Relaxed crystal structures

LuBO3 (C2/c), relaxed in r2SCAN:
{"group": "C2/c", "cell": {"a": 6.439, "b": 11.161, "c": 17.436, "beta": 90.4}, "sites": [["Lu", "4a", 0, 0, 0], ["Lu", "8f", -0.0071, 0.335, -0.0003], ["Lu", "4e", 0, 0.0033, 0.25], ["Lu", "4e", 0, 0.3313, 0.25], ["Lu", "4e", 0, 0.6611, 0.25], ["B", "8f", 0.5776, 0.3318, 0.1269], ["B", "8f", 0.2124, 0.4543, 0.125], ["B", "8f", 0.2107, 0.2107, 0.1232], ["O", "8f", 0.1131, 0.3328, 0.1239], ["O", "8f", 0.4447, 0.4421, 0.1259], ["O", "8f", 0.4431, 0.2218, 0.1251], ["O", "8f", 0.6888, 0.3323, 0.0555], ["O", "8f", 0.6848, 0.3307, 0.2], ["O", "8f", 0.1594, 0.5103, 0.0533], ["O", "8f", 0.1568, 0.5086, 0.1967], ["O", "8f", 0.1573, 0.1574, 0.05], ["O", "8f", 0.1537, 0.1551, 0.1945]]}

LuBO3 (Cmcm), relaxed in r2SCAN:
{"group": "Cmcm", "cell": {"a": 11.162, "b": 6.434, "c": 8.729}, "sites": [["Lu", "4a", 0, 0, 0], ["Lu", "8e", 0.3296, 0, 0], ["B", "4c", 0, 0.5785, 0.25], ["B", "8g", 0.1219, 0.2124, 0.25], ["O", "4c", 0, 0.1144, 0.25], ["O", "8g", 0.1103, 0.4451, 0.25], ["O", "8f", 0, 0.6868, 0.1043], ["O", "16h", 0.1765, 0.1574, 0.1067]]}

TmBO3 (C2/c), relaxed in r2SCAN:
{"group": "C2/c", "cell": {"a": 11.15, "b": 6.448, "c": 9.44, "beta": 112.76}, "sites": [["Tm", "4c", 0.25, 0.25, 0], ["Tm", "8f", 0.0855, 0.2557, 0.4994], ["B", "8f", 0.1209, 0.0387, 0.2466], ["B", "4e", 0, 0.6737, 0.25], ["O", "8f", 0.1256, 0.0925, 0.1001], ["O", "8f", 0.2241, 0.0941, 0.3896], ["O", "8f", 0.0489, 0.5641, 0.3936], ["O", "8f", 0.3903, 0.3072, 0.2519], ["O", "4e", 0, 0.1374, 0.25]]}

ScBO3 (P21/c), relaxed in r2SCAN:
{"group": "P2_1/n", "cell": {"a": 10.753, "b": 6.252, "c": 9.17, "beta": 112.44}, "sites": [["Sc", "4e", 0.2456, 0.2726, 0.0032], ["Sc", "4e", 0.0841, 0.2624, 0.5033], ["Sc", "4e", 0.5883, 0.7532, 0.4959], ["B", "4e", 0.1231, 0.0413, 0.2432], ["B", "4e", 0.6237, 0.5442, 0.245], ["B", "4e", -0.0008, 0.669, 0.249], ["O", "4e", 0.1239, 0.0977, 0.0906], ["O", "4e", 0.6268, 0.5897, 0.0917], ["O", "4e", 0.2324, 0.0909, 0.3875], ["O", "4e", 0.7261, 0.6146, 0.3891], ["O", "4e", 0.0482, 0.5622, 0.3977], ["O", "4e", 0.5524, 0.0523, 0.3953], ["O", "4e", 0.3884, 0.3037, 0.2562], ["O", "4e", 0.8844, 0.8073, 0.2462], ["O", "4e", 0.003, 0.1452, 0.255]]}

YbBO3 (C2/c), relaxed in r2SCAN:
{"group": "C2/c", "cell": {"a": 11.172, "b": 6.458, "c": 9.491, "beta": 112.74}, "sites": [["Yb", "4c", 0.25, 0.25, 0], ["Yb", "8f", 0.085, 0.2546, 0.4995], ["B", "8f", 0.1207, 0.0384, 0.2474], ["B", "4e", 0, 0.6741, 0.25], ["O", "8f", 0.1255, 0.0917, 0.1014], ["O", "8f", 0.2234, 0.0937, 0.3899], ["O", "8f", 0.0484, 0.5654, 0.3932], ["O", "8f", 0.3902, 0.3072, 0.2511], ["O", "4e", 0, 0.1372, 0.25]]}

LuBO3 (C2/c), relaxed in r2SCAN:
{"group": "C2/c", "cell": {"a": 11.955, "b": 6.982, "c": 9.136, "beta": 115.45}, "sites": [["Lu", "4c", 0.25, 0.25, 0], ["Lu", "8f", 0.0738, 0.2241, 0.4991], ["B", "8f", 0.1916, 0.101, 0.27], ["B", "4e", 0, 0.5515, 0.25], ["O", "8f", 0.0914, 0.0487, 0.132], ["O", "8f", 0.205, 0.0581, 0.4242], ["O", "8f", 0.0505, 0.6439, 0.399], ["O", "8f", 0.2844, 0.202, 0.2553], ["O", "4e", 0, 0.3547, 0.25]]}
